Relaxed structures from a DFT study of randomly placed Al atoms on Ir sites in Al3Ir (P63/mmc); 6.2 per 100 lattice sites, or 25% of the Ir sites

They can include metastable forms, forms that only their symmetry keeps from distorting, and reference structures, such as a clean host or a free molecule. Many lattices were held, and may come from another functional. Learned potentials proposed many of the starting structures, and made any amorphous part.

A periodic cell (156 Al and 36 Ir atoms), relaxed in PBEsol with the lattice free:
192
Lattice="-6.4917 11.4217 0.06 13.0411 7.6471 0.0094 0.0272 -0.0664 -15.2292" pbc="T T T"
Al 7.85 4.927 -14.924
Al 1.494 0.848 -14.783
Al 5.004 4.543 -14.812
Al 0.189 5.876 -14.817
Al 6.961 9.149 -14.816
Al 8.347 13.059 -14.813
Al -1.37 8.178 -14.65
Al 11.757 8.37 -14.666
Al 1.449 8.489 -14.712
Al 4.493 12.37 -14.699
Al 0.211 13.71 -14.697
Al 6.675 17.415 -14.643
Al 9.017 7.67 -13.867
Al 2.208 3.562 -13.83
Al -2.121 11.324 -13.805
Al 1.983 11.392 -13.724
Al -4.183 7.667 -13.568
Al 4.356 7.633 -13.466
Al 10.856 11.301 -13.495
Al 4.588 15.339 -13.454
Al 6.653 11.478 -13.45
Al 2.176 6.203 -13.274
Al 6.626 6.412 -13.286
Ir 0.077 2.35 -13.202
Ir -2.085 6.197 -13.24
Ir 11.094 6.46 -13.197
Ir 8.659 10.083 -13.165
Ir -4.314 10.184 -13.17
Al 4.365 10.226 -13.17
Al 2.375 13.982 -13.173
Ir 6.691 13.957 -13.193
Ir 0.014 9.862 -13.144
Ir -1.853 13.986 -13.134
Al -6.353 11.396 -12.366
Al 9.039 5.279 -12.319
Al -0.086 7.422 -12.283
Al -0.059 4.694 -12.233
Al 4.213 4.962 -12.152
Al 0.226 15.225 -12.192
Al 6.616 8.887 -12.106
Al 2.255 8.998 -12.062
Al 10.777 8.979 -12.106
Al -2.26 9.111 -12.091
Al -0.146 12.321 -12.101
Al 8.806 12.619 -12.121
Al -3.994 12.692 -12.127
Al 6.662 16.327 -12.078
Al 4.655 12.848 -12.025
Al 0.206 2.282 -10.654
Al -2.431 6.601 -10.693
Al 4.324 2.612 -10.625
Al 2.033 6.231 -10.599
Al 6.658 6.295 -10.622
Al 11.008 6.618 -10.636
Al -4.476 9.96 -10.566
Al 8.591 10.05 -10.606
Al 6.87 13.963 -10.617
Al 4.345 7.602 -10.488
Al 0.166 10.033 -10.539
Al 4.265 10.36 -10.489
Al 2.04 13.507 -10.519
Al 4.371 15.144 -10.423
Al -2.159 3.803 -10.301
Al -2.177 11.341 -10.095
Ir 4.34 5.167 -9.653
Ir 2.278 8.742 -9.563
Ir 6.417 8.805 -9.635
Ir -2.209 8.928 -9.561
Ir 10.939 9.045 -9.575
Ir -0.069 12.52 -9.551
Ir 8.795 12.628 -9.576
Ir 4.341 12.734 -9.566
Al 2.219 16.404 -9.616
Al -0.01 5.028 -9.545
Ir -4.222 12.582 -9.534
Ir 6.402 16.414 -9.548
Al 6.546 11.437 -9.421
Al -0.026 7.647 -9.305
Al -0.049 15.107 -9.324
Al -6.445 11.356 -9.245
Al 2.314 3.648 -8.954
Al 8.792 7.739 -9.027
Al 8.671 15.254 -8.911
Al 2.191 11.274 -8.85
Al 4.262 9.038 -8.069
Al 4.286 16.703 -8.052
Al 2.982 6.552 -8.015
Al 5.891 6.866 -8.031
Al 9.608 10.474 -7.992
Al 5.933 14.482 -7.988
Al -0.651 3.082 -7.93
Al -2.478 5.467 -7.917
Al -3.475 10.366 -7.906
Al -0.654 10.719 -7.883
Al -2.345 12.967 -7.896
Al 3.103 14.086 -7.89
Al 6.808 9.781 -7.353
Al 1.308 0.914 -7.162
Al 4.994 4.41 -7.236
Al 7.844 4.598 -7.165
Al -1.53 8.244 -7.191
Al 11.548 8.281 -7.229
Al 5.062 12.017 -7.227
Al 7.829 12.348 -7.189
Al 0.19 13.546 -7.201
Al 6.805 17.309 -7.184
Al 0.078 6.036 -7.098
Al 1.337 8.569 -7.143
Al 8.64 7.55 -6.389
Al 2.103 3.771 -6.217
Al 2.047 11.437 -6.182
Al 8.675 15.15 -6.235
Al 4.334 7.436 -5.873
Al -2.21 11.37 -5.775
Al 10.829 11.434 -5.821
Al 4.404 15.151 -5.808
Ir 6.555 6.118 -5.67
Ir -0.054 2.355 -5.562
Ir -2.113 6.36 -5.585
Ir 2.04 6.366 -5.607
Al 4.338 10.061 -5.6
Ir 8.593 10.089 -5.632
Ir 6.518 13.744 -5.552
Ir 2.092 13.962 -5.562
Al 4.422 17.724 -5.618
Ir -0.057 9.977 -5.517
Ir -4.453 10.144 -5.525
Ir -2.062 13.959 -5.55
Al 6.532 11.308 -4.876
Al -0.07 7.559 -4.8
Al 6.662 8.516 -4.783
Al -0.009 15.129 -4.771
Al -2.442 8.857 -4.663
Al 6.541 19.027 -4.741
Al 2.338 1.392 -4.584
Al -0.013 4.822 -4.601
Al 4.134 5.072 -4.63
Al 10.688 9.04 -4.597
Al 0.004 12.437 -4.639
Al 8.833 12.836 -4.566
Al 2.194 8.899 -4.476
Al 4.199 12.846 -4.519
Al 2.306 16.541 -4.525
Al 6.814 16.132 -4.419
Al 6.642 6.218 -3.153
Al 4.213 2.783 -3.073
Al 1.999 6.03 -3.125
Al -2.153 6.388 -3.083
Al 8.517 10.248 -3.102
Al 0.347 2.576 -3.049
Al 10.971 6.606 -3.022
Al 0.11 10.096 -3.025
Al -4.411 10.287 -3.026
Al 6.644 13.625 -3.026
Al 2.14 14.022 -3.038
Al 4.196 7.73 -2.892
Al 4.219 10.589 -2.917
Al -2.114 3.749 -2.713
Al 4.536 15.396 -2.703
Al 6.372 9.035 -2.182
Ir 4.325 5.284 -2.054
Ir 2.29 1.37 -2.011
Ir -0.074 5.015 -1.974
Ir 8.769 12.569 -1.979
Al 0.014 12.805 -1.969
Ir 2.381 16.607 -1.975
Al -2.116 8.8 -1.936
Al 10.839 8.961 -1.866
Ir 2.227 9.085 -1.904
Ir 4.36 12.978 -1.923
Ir 6.592 16.632 -1.887
Al 6.532 3.953 -1.791
Al 0.122 0.083 -1.661
Al 0.172 7.553 -1.723
Al -2.198 11.376 -1.711
Al 8.586 15.071 -1.564
Al 8.512 7.593 -1.356
Al 2.181 3.952 -1.321
Al 6.473 11.549 -1.24
Al 2.344 11.566 -1.212
Al 3.003 6.802 -0.586
Al 5.733 6.966 -0.601
Al -2.235 5.384 -0.468
Al 3.087 14.604 -0.469
Al 4.221 9.321 -0.396
Al 9.386 10.583 -0.355
Al 5.942 14.681 -0.377
Al -0.541 3.193 -0.326
Al -3.927 9.714 -0.33
Al -0.055 10.728 -0.299
Al 4.23 17.096 -0.331
Al -2.565 13.573 -0.245

A periodic cell (156 Al and 36 Ir atoms), relaxed in PBEsol with the lattice free:
192
Lattice="8.7964 -7.5054 7.6383 13.3958 0.0448 -7.8174 6.5335 11.0207 7.4801" pbc="T T T"
Al 13.466 0.11 -6.157
Al 15.379 1.539 -4.797
Al 11.085 1.159 -4.615
Al 17.633 2.467 -3.448
Al 15.554 -0.948 -3.335
Al 13.248 2.354 -3.284
Al 11.257 -1.385 -3.24
Ir 15.437 1.391 -2.253
Ir 18.023 4.859 -2.315
Al 13.087 4.78 -2.161
Ir 13.45 -2.521 -2.067
Al 17.735 -2.531 -2.095
Ir 6.657 1.218 -2.006
Ir 11.241 1.201 -2.038
Al 13.413 -0.069 -1.858
Al 4.428 0.114 -1.806
Al 15.613 3.845 -1.806
Al 17.581 0.078 -1.718
Al 17.671 7.39 -1.744
Al 8.924 0.281 -1.574
Al 10.788 3.677 -1.344
Al 20.527 -0.888 -0.834
Al 17.911 2.711 -0.813
Al 14.716 6.322 -0.777
Al 10.978 -1.07 -0.659
Al 6.98 -1.365 -0.587
Al 13.378 2.237 -0.559
Al 7.928 2.909 -0.563
Al 15.681 -2.038 -0.514
Al 16.846 -4.792 -0.389
Al 17.614 5.422 0.116
Al 21.505 -3.115 0.179
Al 15.682 0.888 0.186
Al 16.023 8.486 0.155
Al 19.774 -5.436 0.309
Al 9.169 -2.897 0.283
Al 2.99 0.948 0.272
Al 19.782 8.284 0.254
Al 18.684 -2.901 0.383
Al 13.159 -2.197 0.437
Al 4.24 -1.582 0.419
Al 19.853 1.317 0.361
Al 10.746 1.411 0.423
Al 9.111 5.591 0.395
Al 5.854 0.827 0.473
Al 12.944 4.594 0.513
Al 15.693 3.614 1.119
Al 17.665 -0.365 1.316
Al 13.437 7.318 1.303
Al 8.729 -0.211 1.406
Al 22.17 0.036 1.391
Al 11.161 -3.878 1.479
Al 6.49 3.684 1.58
Al 19.825 3.723 1.595
Ir 20.023 6.156 1.623
Al 17.707 9.874 1.597
Al 15.437 -3.744 1.666
Al 13.192 0.138 1.688
Ir 17.855 2.201 1.704
Ir 21.97 2.525 1.682
Ir 15.669 6.153 1.676
Ir 21.989 -4.926 1.821
Ir 11.087 -1.33 1.845
Ir 15.28 -1.182 1.825
Ir 4.227 2.522 1.802
Ir 13.306 -5.123 1.899
Ir 17.88 -4.848 1.936
Al 20.044 -1.266 1.881
Ir 2.188 -1.226 1.917
Ir 6.355 -1.136 1.909
Al 8.703 2.371 1.919
Ir 11.206 6.065 1.857
Al 17.821 7.326 1.964
Al 11.031 3.597 2.106
Al 13.52 2.603 2.254
Al 9.148 7.47 2.423
Al 4.247 0.069 2.59
Al 19.995 -3.684 2.794
Al 17.601 4.628 2.808
Al 15.384 8.663 2.81
Al 22.589 -2.571 2.887
Al 15.8 1.145 2.868
Al 20.024 1.264 2.946
Al 24.079 1.277 2.893
Al 4.48 4.855 2.915
Al 22.044 4.944 2.925
Al 20.161 8.542 2.898
Al 15.719 -6.091 2.996
Al 13.179 -2.583 3.006
Al 17.33 -2.499 3.024
Al 8.783 -2.417 2.98
Al 13.596 5.275 3.027
Al 11.695 8.267 3.003
Al 4.322 -2.666 3.056
Al 10.921 0.831 3.102
Al 6.608 1.303 3.137
Al 8.598 4.91 3.136
Al 15.906 6.393 4.236
Al 13.562 10.015 4.246
Al 24.701 -1.437 4.328
Al 17.907 2.208 4.31
Al 22.142 2.555 4.325
Al 9.757 2.891 4.349
Al 24.356 5.687 4.316
Al 19.65 5.987 4.257
Al 6.291 6.293 4.273
Al 12.885 -5.043 4.422
Al 6.421 -1.34 4.409
Al 15.224 -1.287 4.381
Al 22.042 -0.252 4.41
Al 15.364 3.522 4.397
Al 11.063 5.618 4.354
Al 17.903 -5.006 4.493
Al 8.87 -4.774 4.463
Al 19.509 -1.57 4.527
Al 11.039 -1.549 4.47
Al 12.785 2.157 4.728
Al 22.078 7.275 4.714
Al 15.374 -3.913 4.776
Al 8.628 0.123 4.818
Al 6.808 3.545 5.244
Ir 17.553 4.706 5.327
Ir 26.546 4.704 5.339
Ir 24.148 0.887 5.352
Ir 19.988 0.962 5.392
Ir 22.087 4.879 5.427
Al 8.673 7.402 5.364
Ir 15.623 8.765 5.359
Ir 10.828 -6.339 5.495
Ir 13.229 -2.669 5.491
Ir 8.651 -2.394 5.519
Al 15.295 1.063 5.466
Al 11.196 8.489 5.533
Ir 17.407 -2.619 5.583
Ir 10.759 1.004 5.645
Al 19.907 3.532 5.63
Al 13.286 4.661 5.557
Al 13.567 7.259 5.598
Ir 6.386 8.526 5.571
Ir 6.404 1.116 5.655
Ir 8.954 4.866 5.676
Al 6.623 -3.863 5.889
Al 17.73 -0.082 5.906
Al 10.866 -3.788 6.091
Al 12.974 -0.231 6.112
Al 24.298 3.484 6.065
Al 17.8 7.214 6.065
Al 11.098 3.528 6.553
Al 22.168 1.398 6.835
Al 16.672 2.878 6.814
Al 27.363 2.898 6.811
Al 6.722 5.862 6.833
Al 7.964 10.069 6.849
Al 8.666 2.08 6.878
Al 20.639 6.507 6.911
Al 13.91 -4.576 6.964
Al 15.313 -2.13 7.045
Al 20.479 -0.856 7.044
Al 15.582 5.363 6.952
Al 8.903 -5.869 7.11
Al 10.042 -1.028 7.057
Al 10.723 6.376 7.062
Al 14.009 2.532 7.177
Al 18.596 4.569 7.698
Al 19.727 1.864 7.816
Al 21.347 4.13 7.819
Al 12.521 -2.526 7.856
Al 16.241 0.54 7.957
Al 11.374 1.22 8.029
Al 8.743 4.666 8.139
Al 12.989 4.98 8.129
Al 24.125 3.7 8.734
Al 10.741 -4.058 8.806
Al 13.622 -0.125 8.77
Al 13.055 7.461 9.069
Al 15.295 3.701 9.237
Al 8.847 7.292 9.157
Al 17.632 2.448 9.258
Al 10.856 3.552 9.341
Ir 22.072 2.309 9.382
Ir 15.22 6.207 9.36
Ir 15.683 -1.312 9.501
Al 11.146 -1.163 9.513
Ir 10.994 5.994 9.57
Al 13.121 2.321 9.704
Al 19.945 3.489 10.214
Al 17.387 4.938 10.423
Al 15.362 1.14 10.654
Al 13.208 5.072 10.717
Al 17.96 2.329 11.851
Al 15.259 3.446 12.225
Al 12.807 2.151 12.29

A periodic cell (156 Al and 36 Ir atoms), relaxed in PBEsol with the lattice free:
192
Lattice="-6.4253 -11.3333 -0.0483 -13.1431 7.7238 0.0347 -2.1391 -3.8454 -15.2882" pbc="T T T"
Al -12.339 -10.679 -14.997
Al -9.558 -10.21 -14.955
Al -10.112 -6.521 -14.988
Al -9.156 -2.124 -14.96
Al -10.636 -12.808 -14.871
Al -17.276 -9.227 -14.872
Al -6.851 -6.935 -14.855
Al -18.97 -6.809 -14.877
Al -17.218 -1.911 -14.85
Al -15.738 1.88 -14.91
Al -12.882 -2.926 -14.783
Al -16.241 -6.754 -14.696
Al -8.578 -14.715 -14.013
Al -15.47 -4.018 -14.009
Al -8.704 0.138 -13.926
Al -13.259 -7.546 -13.694
Al -10.629 -4.005 -13.72
Al -4.285 -7.431 -13.594
Al -19.55 -3.657 -13.602
Ir -11.042 -8.738 -13.515
Al -6.614 -3.744 -13.514
Al -12.97 -0.039 -13.546
Ir -8.774 -12.375 -13.253
Ir -8.57 -5.415 -13.338
Ir -10.861 -1.495 -13.291
Al -15.203 -1.367 -13.265
Ir -6.538 -1.151 -13.307
Al -13.342 2.56 -13.287
Ir -15.46 -8.78 -13.244
Ir -6.283 -8.846 -13.241
Al -8.659 -7.942 -13.189
Ir -17.552 -5.198 -13.218
Al -4.279 -4.883 -13.165
Al -13.074 -5.004 -13.075
Al -10.854 -11.107 -12.618
Al -13.29 -9.949 -12.39
Al -10.825 -6.416 -12.383
Al -17.579 -7.636 -12.314
Al -8.628 -2.438 -12.252
Al -10.757 0.834 -12.264
Al -15.274 -6.184 -12.194
Al -19.805 -5.92 -12.218
Al -4.458 -2.435 -12.169
Al -6.481 -6.314 -12.148
Al -17.442 -2.665 -12.144
Al -12.955 -2.449 -12.107
Al -15.298 1.208 -12.131
Al -8.135 -10.241 -12.048
Al -10.547 -8.928 -10.971
Al -13.006 -7.387 -10.871
Al -8.715 -5.037 -10.838
Al -6.646 -1.047 -10.769
Al -8.736 -12.824 -10.725
Al -15.401 -8.652 -10.721
Al -6.018 -8.571 -10.688
Al -17.277 -5.08 -10.663
Al -10.693 -1.59 -10.714
Al -13.07 0.118 -10.664
Al -15.425 -1.206 -10.562
Al -13.287 2.991 -10.573
Al -4.01 -5.163 -10.513
Al -6.384 -3.792 -10.468
Al -13.035 -4.668 -10.418
Al -19.504 -3.583 -10.266
Al -10.816 -6.278 -9.786
Ir -15.088 -6.259 -9.675
Ir -19.628 -6.009 -9.655
Ir -8.564 -2.661 -9.705
Al -10.947 1.345 -9.666
Al -13.065 -9.855 -9.628
Ir -6.26 -6.187 -9.635
Ir -4.388 -2.551 -9.624
Ir -17.387 -2.435 -9.578
Ir -13.037 -2.257 -9.622
Ir -15.077 1.339 -9.632
Al -10.797 -11.337 -9.516
Al -8.51 -9.977 -9.498
Al -15.219 -3.673 -9.357
Al -8.399 -7.378 -9.095
Al -17.394 -7.33 -9.068
Al -2.231 -3.74 -8.964
Al -8.829 -0.185 -8.998
Al -10.942 -3.612 -8.87
Al -17.256 0.131 -8.906
Al -10.832 -8.408 -8.182
Al -12.982 -6.417 -8.249
Al -7.842 -4.702 -8.159
Al -6.524 -2.113 -8.173
Al -7.757 -12.263 -8.068
Al -5.044 -4.458 -8.076
Al -11.679 -0.82 -8.097
Al -14.447 -0.635 -8.058
Al -13.022 1.694 -8.078
Al -6.132 -9.721 -7.981
Al -14.823 -8.369 -8.047
Al -18.168 -4.539 -8.048
Al -6.199 -6.929 -7.267
Al -10.427 -5.81 -7.293
Al -15.413 -5.35 -7.304
Al -13.176 4.403 -7.332
Al -13.617 -3.063 -7.22
Al -16.4 -2.763 -7.151
Al -9.058 -2.457 -7.221
Al -4.042 -1.675 -7.241
Al -5.677 0.735 -7.228
Al -15.556 1.902 -7.225
Al -10.506 1.376 -7.067
Al -8.824 -10.11 -6.902
Al -8.263 0.088 -6.353
Al -13.025 -7.876 -6.057
Al -8.656 -7.491 -6.061
Al -17.166 -0.159 -6.123
Al -10.894 3.94 -6.094
Al -6.519 -3.77 -5.974
Al -13.042 -5.252 -5.861
Al -10.984 -3.646 -5.888
Al -2.178 -3.639 -5.87
Al -13.024 0.139 -5.903
Al -19.495 -3.626 -5.811
Ir -10.766 -8.835 -5.695
Ir -8.72 -4.926 -5.671
Ir -6.306 -1.285 -5.709
Ir -6.537 -8.814 -5.637
Al -4.349 -5.208 -5.584
Ir -17.265 -4.849 -5.639
Ir -14.985 -1.376 -5.553
Ir -2.127 -1.191 -5.636
Al -10.672 -1.008 -5.591
Ir -13.219 2.61 -5.615
Ir -8.849 2.424 -5.524
Al -4.234 0.056 -5.17
Al -15.148 -3.784 -4.814
Al -15.329 -6.533 -4.567
Al -6.641 -6.361 -4.555
Al -10.737 -6.343 -4.613
Al -8.507 -2.526 -4.561
Al -13.038 5.196 -4.572
Al -17.504 -2.261 -4.512
Al -15.188 1.188 -4.518
Al -6.605 1.212 -4.497
Al -4.313 -2.479 -4.442
Al -12.868 -2.33 -4.429
Al -11.093 1.645 -4.396
Al -8.571 -9.943 -4.334
Al -13.228 -5.227 -3.156
Al -10.97 -8.601 -3.114
Al -8.556 -5.05 -3.111
Al -17.518 -4.652 -3.102
Al -6.644 -1.258 -3.072
Al -13.444 2.766 -3.063
Al -6.57 -8.869 -3.026
Al -10.953 -3.654 -2.997
Al -1.977 -1.317 -3.042
Al -15.147 -1.166 -3.004
Al -8.596 2.366 -2.977
Al -4.258 -4.789 -2.886
Al -10.802 -0.822 -2.892
Al -4.334 -7.477 -2.704
Al -10.939 3.917 -2.695
Al -4.299 0.04 -2.581
Ir -6.429 -6.284 -2.054
Ir -10.961 -6.091 -2.117
Ir -8.861 -2.502 -2.075
Ir -15.285 -6.224 -2.014
Ir -17.422 -2.197 -1.97
Ir -6.465 1.21 -1.979
Ir -15.413 1.458 -1.977
Ir -13.038 5.168 -1.991
Ir -8.664 -10.056 -1.872
Ir -4.338 -2.398 -1.922
Ir -10.867 1.531 -1.901
Al -8.704 -7.481 -1.814
Al -6.536 -3.758 -1.712
Al -15.321 -3.684 -1.731
Al -13.022 -2.268 -1.712
Al -6.447 -11.267 -1.512
Al -13.061 -7.536 -1.475
Al -2.158 -3.655 -1.36
Al -8.685 0.028 -1.35
Al -13.113 0.433 -1.35
Al -9.713 -4.425 -0.623
Al -12.375 3.118 -0.479
Al -11.026 5.528 -0.53
Al -5.701 -8.422 -0.427
Al -4.541 -5.889 -0.381
Al -12.484 -4.959 -0.432
Al -10.743 -1.872 -0.362
Al -5.814 -0.783 -0.428
Al -2.96 -0.744 -0.398
Al -15.999 -0.558 -0.424
Al -4.422 1.689 -0.432
Al -9.391 3.162 -0.42

A periodic cell (144 Al and 48 Ir atoms), relaxed in PBEsol with the lattice free:
192
Lattice="-6.3975 11.0818 0 12.8085 7.3956 0.0021 -0.0019 -0.001 -15.4551" pbc="T T T"
Al -0.008 4.747 -14.847
Al 4.121 5.024 -14.844
Al 6.396 8.445 -14.844
Al -2.281 8.715 -14.844
Al 2.295 8.699 -14.846
Al 10.524 8.72 -14.843
Al -0.004 12.136 -14.846
Al -4.106 12.39 -14.847
Al 4.123 12.413 -14.844
Al 8.698 12.398 -14.845
Al 6.398 15.836 -14.845
Al 2.297 16.09 -14.845
Al 6.401 3.695 -13.817
Al 0 7.387 -13.817
Al 12.805 7.394 -13.816
Al 6.404 11.086 -13.817
Ir -0.002 2.451 -13.524
Ir 6.402 6.148 -13.524
Ir -2.126 6.159 -13.524
Ir 2.126 6.164 -13.525
Ir 10.679 6.165 -13.522
Ir 0.001 9.84 -13.524
Ir -4.275 9.856 -13.525
Ir 4.279 9.857 -13.522
Ir 8.53 9.861 -13.523
Ir -2.123 13.548 -13.522
Ir 6.405 13.539 -13.523
Ir 2.129 13.553 -13.524
Al 2.133 3.694 -13.387
Al 4.269 7.389 -13.362
Al 8.536 7.392 -13.383
Al -2.132 11.081 -13.365
Al 2.136 11.084 -13.385
Al 10.673 11.087 -13.364
Al 4.272 14.779 -13.364
Al 8.54 14.782 -13.384
Al 1.948 1.133 -12.202
Al 4.451 4.814 -12.198
Al 8.351 4.829 -12.2
Al 0.007 5.138 -12.201
Al -1.95 8.507 -12.198
Al 1.951 8.522 -12.201
Al 10.855 8.513 -12.197
Al 6.41 8.838 -12.198
Al 4.455 12.205 -12.198
Al 8.355 12.22 -12.201
Al 0.009 12.528 -12.2
Al 6.414 16.227 -12.199
Al -0.008 2.64 -10.982
Al -2.281 6.058 -10.981
Al 2.293 6.077 -10.982
Al 6.395 6.339 -10.981
Al -4.107 9.77 -10.983
Al 4.122 9.758 -10.979
Al 8.698 9.775 -10.981
Al -0.005 10.031 -10.981
Al -2.278 13.448 -10.98
Al 2.296 13.465 -10.982
Al 6.399 13.728 -10.981
Al 4.126 17.147 -10.98
Al -0.001 0.001 -9.956
Al 6.404 3.7 -9.955
Al 0.003 7.391 -9.956
Al 6.407 11.089 -9.955
Ir 2.125 1.227 -9.661
Ir 0.001 4.938 -9.661
Ir 4.279 4.926 -9.659
Ir 8.529 4.926 -9.66
Ir -2.122 8.618 -9.659
Ir 2.128 8.617 -9.66
Ir 6.405 8.636 -9.659
Ir 10.683 8.623 -9.658
Ir 0.004 12.328 -9.66
Ir 4.282 12.315 -9.659
Ir 8.533 12.315 -9.66
Ir 6.408 16.025 -9.659
Al -2.132 3.695 -9.497
Al 2.136 3.696 -9.517
Al -4.265 7.388 -9.519
Al 4.271 7.393 -9.497
Al 8.54 7.395 -9.517
Al -2.129 11.085 -9.496
Al 2.139 11.086 -9.515
Al 4.274 14.783 -9.497
Al 0.006 2.248 -8.336
Al 4.452 2.578 -8.335
Al 6.41 5.948 -8.336
Al -1.95 6.27 -8.336
Al 1.95 6.259 -8.337
Al 10.855 6.275 -8.334
Al 0.009 9.638 -8.335
Al -4.451 9.95 -8.338
Al 4.456 9.967 -8.334
Al 8.354 9.957 -8.336
Al 6.413 13.338 -8.335
Al 1.953 13.651 -8.336
Al -0.006 4.747 -7.119
Al 4.121 5.024 -7.116
Al 6.399 8.446 -7.117
Al -2.281 8.714 -7.117
Al 2.296 8.7 -7.118
Al 10.524 8.72 -7.115
Al -0.002 12.137 -7.118
Al -4.105 12.392 -7.119
Al 4.123 12.413 -7.116
Al 8.699 12.399 -7.118
Al 6.401 15.836 -7.117
Al 2.297 16.092 -7.117
Al 6.402 3.696 -6.09
Al 0.001 7.388 -6.091
Al 12.806 7.394 -6.088
Al 6.405 11.086 -6.089
Ir -0.001 2.452 -5.797
Ir 6.403 6.149 -5.796
Ir -2.125 6.16 -5.796
Ir 2.127 6.164 -5.797
Ir 10.68 6.166 -5.794
Ir 0.002 9.841 -5.796
Ir -4.275 9.856 -5.798
Ir 4.28 9.857 -5.794
Ir 8.531 9.862 -5.796
Ir -2.122 13.549 -5.795
Ir 6.406 13.539 -5.796
Ir 2.13 13.554 -5.796
Al 2.134 3.695 -5.658
Al 8.537 7.393 -5.654
Al 2.137 11.084 -5.657
Al 8.541 14.783 -5.655
Al 4.27 7.39 -5.636
Al -2.131 11.081 -5.638
Al 10.674 11.087 -5.637
Al 4.273 14.78 -5.637
Al 1.949 1.134 -4.475
Al 4.452 4.814 -4.47
Al 8.352 4.83 -4.473
Al 0.008 5.139 -4.474
Al -1.948 8.507 -4.471
Al 1.951 8.523 -4.473
Al 10.857 8.513 -4.469
Al 6.412 8.839 -4.471
Al 4.455 12.205 -4.47
Al 8.356 12.221 -4.473
Al 0.011 12.529 -4.473
Al 6.415 16.228 -4.471
Al -0.008 2.641 -3.254
Al -2.28 6.057 -3.253
Al 2.294 6.078 -3.255
Al 6.396 6.34 -3.254
Al -4.105 9.772 -3.255
Al 4.123 9.757 -3.252
Al 8.7 9.777 -3.254
Al -0.005 10.031 -3.253
Al -2.276 13.448 -3.252
Al 2.297 13.467 -3.254
Al 6.399 13.729 -3.253
Al 4.127 17.146 -3.252
Al 0 0.001 -2.228
Al 6.405 3.7 -2.228
Al 0.004 7.392 -2.229
Al 6.408 11.089 -2.227
Ir 2.126 1.227 -1.934
Ir 0.002 4.939 -1.934
Ir 4.28 4.927 -1.931
Ir 8.53 4.926 -1.932
Ir -2.121 8.619 -1.931
Ir 2.129 8.618 -1.933
Ir 6.405 8.636 -1.932
Ir 10.684 8.624 -1.93
Ir 0.005 12.329 -1.933
Ir 4.283 12.316 -1.931
Ir 8.534 12.315 -1.932
Ir 6.408 16.026 -1.932
Al -2.131 3.696 -1.767
Al 2.137 3.697 -1.791
Al -4.264 7.389 -1.793
Al 4.272 7.394 -1.769
Al 8.541 7.395 -1.791
Al -2.128 11.086 -1.767
Al 2.14 11.087 -1.789
Al 4.275 14.783 -1.768
Al 0.008 2.249 -0.608
Al 4.452 2.58 -0.607
Al 6.412 5.949 -0.608
Al -1.949 6.271 -0.608
Al 1.95 6.259 -0.61
Al 10.855 6.276 -0.607
Al 0.011 9.638 -0.608
Al -4.451 9.95 -0.61
Al 4.456 9.969 -0.607
Al 8.354 9.957 -0.608
Al 6.415 13.339 -0.608
Al 1.953 13.65 -0.609
